Relaxed structures: R-3m GaGeTe(0001) on F-43m CdS(111)B

4 cells of GaGeTe(0001) on 4 of CdS(111)B, with [11-20] along [10-1]; the film is strained by +2.2% and +2.2% in the plane and −1.2% along its normal. The learned potential PET-MAD placed the film on the substrate, for up to three pairs of terminations. DFT then relaxed up to 6 Å on each side of the interface, with the rest of the substrate held and the rest of the film rigid, and the same atoms of each slab alone.

The interface (28 Cd, 16 Ga, 16 Ge, 28 S and 16 Te atoms), relaxed in r2SCAN+rVV10:
104
Lattice="8.2902 0 0 4.1451 7.1795 0 0 0 57.6" pbc="T T F"
Cd 8.303 2.574 7.029
Cd 6.391 5.914 7.029
Cd 10.241 5.922 7.031
S 4.167 0.237 7.126
S 2.272 3.5 7.12
S 6.047 3.499 7.115
S 0.025 0.014 7.159
Cd 2.108 3.583 9.648
Cd 6.196 3.582 9.645
Cd 0.013 0.009 9.73
Cd 4.156 0.038 9.655
S 2.083 1.206 10.546
S 6.23 1.205 10.545
S 4.154 4.795 10.545
S 8.297 4.792 10.503
Cd 2.072 1.197 13.064
Cd 6.218 1.197 13.064
Cd 4.145 4.786 13.064
Cd 8.29 4.786 13.064
S 4.145 2.393 13.91
S 8.29 2.393 13.91
S 6.218 5.983 13.91
S 10.363 5.983 13.91
Cd 4.145 2.393 16.448
Cd 8.29 2.393 16.448
Cd 6.218 5.983 16.448
Cd 10.363 5.983 16.448
S 0 0 17.294
S 4.145 0 17.294
S 2.073 3.59 17.294
S 6.218 3.59 17.294
Cd 0 0 19.832
Cd 4.145 0 19.832
Cd 2.073 3.59 19.832
Cd 6.218 3.59 19.832
S 2.072 1.197 20.679
S 6.218 1.197 20.679
S 4.145 4.786 20.679
S 8.29 4.786 20.679
Cd 2.072 1.197 23.217
Cd 6.218 1.197 23.217
Cd 4.145 4.786 23.217
Cd 8.29 4.786 23.217
S 4.143 2.387 24.014
S 6.22 5.984 24.012
S 10.356 5.984 24.013
S 8.287 2.392 24.151
Cd 4.135 2.213 26.521
Cd 6.357 6.065 26.52
Cd 10.198 6.069 26.519
Cd 8.28 2.392 26.718
S 2.124 3.623 27.447
S 6.138 3.622 27.448
S 4.131 7.101 27.442
S 8.276 7.174 27.651
Cd 4.13 4.785 28.506
Te 2.039 1.202 30.819
Te 6.198 1.198 30.819
Te 8.265 4.775 30.82
Te 4.126 4.789 31.27
Ga 4.118 2.24 32.135
Ga 8.261 2.39 32.095
Ga 6.331 6.062 32.138
Ga 10.203 6.055 32.135
Ge 8.283 2.403 34.539
Ge 4.137 2.388 34.564
Ge 6.225 6 34.567
Ge 10.342 5.999 34.564
Ge 4.142 0.011 35.326
Ge 8.287 0.011 35.326
Ge 6.215 3.601 35.326
Ge 10.36 3.601 35.326
Ga 4.142 0.013 37.757
Ga 8.287 0.013 37.757
Ga 6.215 3.603 37.757
Ga 10.36 3.603 37.757
Te 2.07 1.21 38.977
Te 6.215 1.21 38.977
Te 4.142 4.8 38.977
Te 8.287 4.8 38.977
Te 4.142 0.009 42.513
Te 8.287 0.009 42.513
Te 6.214 3.599 42.513
Te 10.359 3.599 42.513
Ga 2.07 1.206 43.732
Ga 6.215 1.206 43.732
Ga 4.142 4.795 43.732
Ga 8.287 4.795 43.732
Ge 2.07 1.208 46.162
Ge 6.215 1.208 46.162
Ge 4.142 4.798 46.162
Ge 8.287 4.798 46.162
Ge 4.143 2.405 46.936
Ge 8.288 2.405 46.936
Ge 6.216 5.994 46.936
Ge 10.361 5.994 46.936
Ga 4.148 2.402 49.363
Ga 8.293 2.402 49.363
Ga 6.221 5.992 49.363
Ga 10.366 5.992 49.363
Te 4.149 0.01 50.573
Te 8.294 0.01 50.573
Te 6.222 3.599 50.573
Te 10.367 3.599 50.573

The strained slab of R-3m GaGeTe(0001) alone (16 Ga, 16 Ge and 16 Te atoms), relaxed in r2SCAN+rVV10:
48
Lattice="8.2902 0 0 4.1451 7.1795 0 0 0 33.6" pbc="T T F"
Te 2.037 1.192 6.97
Te 6.182 1.192 6.97
Te 4.109 4.781 6.97
Te 8.254 4.781 6.97
Ga 4.108 2.387 8.186
Ga 8.253 2.388 8.186
Ga 6.18 5.977 8.186
Ga 10.325 5.977 8.186
Ge 4.117 2.393 10.618
Ge 8.263 2.393 10.618
Ge 6.19 5.983 10.618
Ge 10.335 5.983 10.618
Ge 4.121 0.002 11.384
Ge 8.266 0.002 11.384
Ge 6.194 3.592 11.384
Ge 10.339 3.592 11.384
Ga 4.121 0.004 13.815
Ga 8.266 0.004 13.815
Ga 6.194 3.594 13.815
Ga 10.339 3.594 13.815
Te 2.048 1.201 15.035
Te 6.193 1.201 15.035
Te 4.121 4.791 15.035
Te 8.266 4.791 15.035
Te 4.12 0 18.57
Te 8.266 0 18.57
Te 6.193 3.59 18.57
Te 10.338 3.59 18.57
Ga 2.048 1.197 19.79
Ga 6.193 1.197 19.79
Ga 4.121 4.787 19.79
Ga 8.266 4.787 19.79
Ge 2.048 1.199 22.22
Ge 6.193 1.199 22.22
Ge 4.121 4.789 22.22
Ge 8.266 4.789 22.22
Ge 4.122 2.396 22.993
Ge 8.267 2.396 22.993
Ge 6.195 5.985 22.993
Ge 10.34 5.985 22.993
Ga 4.127 2.393 25.421
Ga 8.272 2.393 25.421
Ga 6.199 5.983 25.421
Ga 10.345 5.983 25.421
Te 4.128 0.001 26.631
Te 8.273 0.001 26.631
Te 6.201 3.59 26.631
Te 10.346 3.59 26.631

The interface (28 Cd, 16 Ga, 16 Ge, 28 S and 16 Te atoms), relaxed in r2SCAN+rVV10:
104
Lattice="8.2902 0 0 4.1451 7.1795 0 0 0 60.48" pbc="T T F"
S 10.378 5.998 7.503
Cd 10.381 3.837 8.998
Cd 8.52 7.063 8.98
Cd 12.243 7.073 8.964
S 2.08 1.205 9.588
Cd 6.222 3.586 9.986
S 6.234 1.19 10.16
S 4.164 4.809 10.184
S 8.297 4.798 10.158
Cd 2.069 1.193 12.273
Cd 6.217 1.194 12.672
Cd 4.143 4.784 12.691
Cd 8.292 4.792 12.674
S 4.145 2.393 13.421
S 8.29 2.393 13.421
S 6.218 5.983 13.421
S 10.363 5.983 13.421
Cd 4.145 2.393 15.959
Cd 8.29 2.393 15.959
Cd 6.218 5.983 15.959
Cd 10.363 5.983 15.959
S 0 0 16.805
S 4.145 0 16.805
S 2.073 3.59 16.805
S 6.218 3.59 16.805
Cd 0 0 19.344
Cd 4.145 0 19.344
Cd 2.073 3.59 19.344
Cd 6.218 3.59 19.344
S 2.072 1.197 20.19
S 6.218 1.197 20.19
S 4.145 4.786 20.19
S 8.29 4.786 20.19
Cd 2.072 1.197 22.728
Cd 6.218 1.197 22.728
Cd 4.145 4.786 22.728
Cd 8.29 4.786 22.728
S 4.145 2.393 23.574
S 8.29 2.393 23.574
S 6.218 5.983 23.574
S 10.363 5.983 23.574
Cd 4.143 2.387 26.11
Cd 8.273 2.389 26.11
Cd 6.21 5.96 26.11
Cd 10.357 5.975 26.099
S 6.206 3.576 26.895
S 2.061 3.563 26.962
S 4.153 7.178 26.965
S 8.265 7.176 26.96
Cd 6.188 3.565 29.438
Cd 10.335 4.003 29.462
Cd 8.639 6.941 29.459
Cd 12.039 6.945 29.458
S 6.191 1.243 30.42
S 4.178 4.73 30.418
S 8.199 4.729 30.417
Te 4.081 2.347 33.323
Te 8.281 2.351 33.326
Te 6.183 5.983 33.327
Te 10.327 5.954 33.347
Ga 6.179 3.558 34.496
Ga 10.326 3.566 34.555
Ga 8.258 7.147 34.554
Ga 12.395 7.148 34.553
Ge 6.197 3.569 36.948
Ge 10.343 3.569 36.979
Ge 8.271 7.159 36.979
Ge 12.415 7.159 36.977
Ge 2.057 1.179 37.734
Ge 6.202 1.179 37.734
Ge 4.13 4.768 37.734
Ge 8.275 4.768 37.734
Ga 2.058 1.181 40.165
Ga 6.203 1.181 40.165
Ga 4.13 4.77 40.165
Ga 8.275 4.77 40.165
Te 4.13 2.377 41.385
Te 8.275 2.377 41.385
Te 6.202 5.967 41.385
Te 10.347 5.967 41.385
Te 2.057 1.176 44.921
Te 6.202 1.176 44.921
Te 4.129 4.766 44.921
Te 8.274 4.766 44.921
Ga 4.13 2.373 46.14
Ga 8.275 2.373 46.14
Ga 6.202 5.963 46.14
Ga 10.347 5.963 46.14
Ge 4.13 2.375 48.57
Ge 8.275 2.375 48.57
Ge 6.202 5.965 48.57
Ge 10.347 5.965 48.57
Ge 6.204 3.572 49.343
Ge 10.349 3.572 49.343
Ge 8.276 7.162 49.343
Ge 12.421 7.162 49.343
Ga 2.063 3.57 51.771
Ga 6.208 3.57 51.771
Ga 4.136 7.159 51.771
Ga 8.281 7.159 51.771
Te 2.064 1.177 52.981
Te 6.21 1.177 52.981
Te 4.137 4.767 52.981
Te 8.282 4.767 52.981
